Relaxed structures: Pmc21 AlInN2(010) [wurtzite (10-10)] on P-3m1 ZrS2(0001)

2 cells of AlInN2(010) on 3 of ZrS2(0001), with [101] along [1-100]; the film is strained by +2.8% and −3.1% in the plane and +0.4% along its normal. The learned potential PET-MAD placed the film on the substrate, for up to three pairs of terminations. DFT then relaxed up to 6 Å on each side of the interface, with the rest of the substrate held and the rest of the film rigid, and the same atoms of each slab alone.

The interface (16 Al, 16 In, 32 N, 24 S and 12 Zr atoms), relaxed in r2SCAN+rVV10:
100
Lattice="0 6.3703 0 -5.5168 -3.1851 0 0 0 57.6" pbc="T T F"
S -1.84 1.054 6.85
S -3.679 4.239 6.85
S -0.001 4.239 6.85
Zr -3.682 -0.012 8.288
Zr -1.843 3.173 8.288
Zr -0.004 6.358 8.288
S -3.678 2.12 9.722
S 0 2.119 9.722
S -1.839 5.305 9.722
S -3.678 -2.123 12.644
S -1.839 1.062 12.644
S 0 4.247 12.644
Zr -3.678 0 14.085
Zr 0 0 14.085
Zr -1.839 3.185 14.085
S -1.839 -1.062 15.525
S -3.678 2.123 15.525
S 0 2.123 15.525
S -3.678 -2.123 18.5
S -1.839 1.062 18.5
S 0 4.247 18.5
Zr -3.678 0 19.941
Zr 0 0 19.941
Zr -1.839 3.185 19.941
S -1.839 -1.062 21.382
S -3.678 2.123 21.382
S 0 2.123 21.382
S -1.871 1.089 24.338
S -3.616 4.218 24.349
S -0.014 4.302 24.343
Zr -3.742 -0.015 25.73
Zr -0.003 0.108 25.759
Zr -1.772 3.171 25.802
S -1.822 -0.994 27.2
S -5.503 -1.032 27.269
S -3.704 2.101 27.276
N -5.476 -0.569 29.799
In -4.414 1.264 29.756
In -1.77 -0.523 29.875
N -2.806 4.063 29.852
Al -4.425 -1.912 30.615
Al -1.65 2.856 30.611
N -2.58 1.193 30.804
N -5.393 2.816 30.8
N -3.999 -1.166 32.343
N -1.212 3.596 32.338
Al -3.044 0.467 32.518
Al -0.274 5.238 32.517
N -1.379 0.152 33.388
N -4.128 1.762 33.386
In -3.031 3.662 33.441
In -0.284 2.053 33.46
N -5.514 -0.645 35.539
In -1.66 -0.332 35.472
In -4.419 1.261 35.472
N -2.756 4.133 35.539
Al -4.412 -1.918 36.431
Al -1.654 2.86 36.431
N -2.607 1.217 36.597
N -5.365 2.81 36.597
N -3.984 -1.172 38.111
N -1.226 3.606 38.111
Al -3.032 0.471 38.277
Al -0.274 5.248 38.277
N -1.376 0.152 39.169
N -4.134 1.744 39.169
In -0.278 2.056 39.236
In -3.037 3.649 39.236
N -5.514 -0.645 41.324
In -1.66 -0.332 41.257
In -4.419 1.261 41.257
N -2.756 4.133 41.324
Al -4.412 -1.918 42.215
Al -1.654 2.86 42.215
N -2.607 1.217 42.381
N -5.365 2.81 42.381
N -3.984 -1.172 43.895
N -1.226 3.606 43.895
Al -3.032 0.471 44.062
Al -0.274 5.248 44.062
N -1.376 0.152 44.953
N -4.134 1.744 44.953
In -0.278 2.056 45.02
In -3.037 3.649 45.02
In -1.65 -0.318 47.047
In -4.408 1.275 47.047
N -5.508 -0.631 47.095
N -2.749 4.147 47.095
Al -4.416 -1.927 47.938
Al -1.658 2.851 47.938
N -2.604 1.215 48.173
N -5.362 2.807 48.173
N -3.992 -1.194 49.674
N -1.234 3.583 49.674
Al -3.043 0.451 49.927
Al -0.285 5.229 49.927
In -0.39 1.857 50.54
In -3.149 3.449 50.54
N -1.406 0.104 50.737
N -4.164 1.696 50.737

The strained slab of Pmc21 AlInN2(010) [wurtzite (10-10)] alone (16 Al, 16 In and 32 N atoms), relaxed in r2SCAN+rVV10:
64
Lattice="0 6.3703 0 -5.5168 -3.1851 0 0 0 34.56" pbc="T T F"
N -0.029 2.501 6.791
N -2.787 4.094 6.791
In -1.769 -0.513 6.96
In -4.528 1.079 6.96
Al -4.426 -1.929 7.592
Al -1.667 2.849 7.591
N -2.618 1.202 7.848
N -5.376 2.795 7.848
N -3.989 -1.173 9.356
N -1.231 3.604 9.356
Al -3.046 0.462 9.575
Al -0.287 5.239 9.575
N -1.379 0.165 10.427
N -4.137 1.757 10.427
In -0.279 2.069 10.472
In -3.037 3.661 10.472
In -1.666 -0.331 12.506
In -4.425 1.262 12.506
N -0.004 2.541 12.573
N -2.762 4.134 12.573
Al -4.418 -1.917 13.465
Al -1.66 2.86 13.465
N -2.613 1.218 13.63
N -5.372 2.811 13.63
N -3.99 -1.171 15.145
N -1.232 3.607 15.145
Al -3.038 0.471 15.311
Al -0.28 5.249 15.311
N -1.382 0.153 16.203
N -4.14 1.745 16.203
In -0.284 2.057 16.27
In -3.043 3.65 16.27
In -1.666 -0.331 18.29
In -4.425 1.262 18.29
N -0.004 2.541 18.357
N -2.762 4.134 18.357
Al -4.418 -1.917 19.249
Al -1.66 2.86 19.249
N -2.613 1.218 19.415
N -5.372 2.811 19.415
N -3.99 -1.171 20.929
N -1.232 3.607 20.929
Al -3.038 0.471 21.095
Al -0.28 5.249 21.095
N -1.382 0.153 21.987
N -4.14 1.745 21.987
In -0.284 2.057 22.054
In -3.043 3.65 22.054
N -5.514 -0.63 24.129
In -1.656 -0.317 24.08
In -4.414 1.276 24.08
N -2.755 4.148 24.129
Al -4.422 -1.926 24.972
Al -1.664 2.852 24.972
N -2.61 1.215 25.206
N -5.368 2.808 25.206
N -3.998 -1.194 26.707
N -1.24 3.584 26.707
Al -3.049 0.452 26.961
Al -0.291 5.229 26.961
In -0.396 1.857 27.573
In -3.155 3.45 27.573
N -1.412 0.104 27.771
N -4.17 1.697 27.771
